Relaxed structures from a DFT study of a free-standing (110) film of 11 cation layers cut from zinc blende (F-43m) ZnO; indexed on a 4.5 × 4.5 × 4.5 Å cell, bare

They can include metastable forms, forms that only their symmetry keeps from distorting, and reference structures, such as a clean host or a free molecule. Many lattices were held, and may come from another functional. Learned potentials proposed many of the starting structures, and made any amorphous part.

A film (11 O and 11 Zn atoms), relaxed in r2SCAN+rVV10:
22
Lattice="3.2141 0 0 0 4.5455 0 0 0 30.1" pbc="T T F"
O 1.625 3.402 7.011
Zn 0.018 4.291 7.25
O 0.016 1.115 8.63
Zn 1.623 2.233 8.576
O 1.623 3.378 10.219
Zn 0.015 4.514 10.254
O 0.017 1.115 11.843
Zn 1.624 2.253 11.829
O 1.625 3.387 13.442
Zn 0.018 4.522 13.448
O 0.019 1.118 15.05
Zn 1.626 2.253 15.05
O 1.625 3.389 16.658
Zn 0.018 4.525 16.652
O 0.016 1.119 18.256
Zn 1.623 2.257 18.271
Zn 0.015 4.52 19.846
O 1.623 3.384 19.881
O 0.017 1.121 21.469
Zn 1.624 2.24 21.525
Zn 0.019 4.298 22.849
O 1.626 3.409 23.089
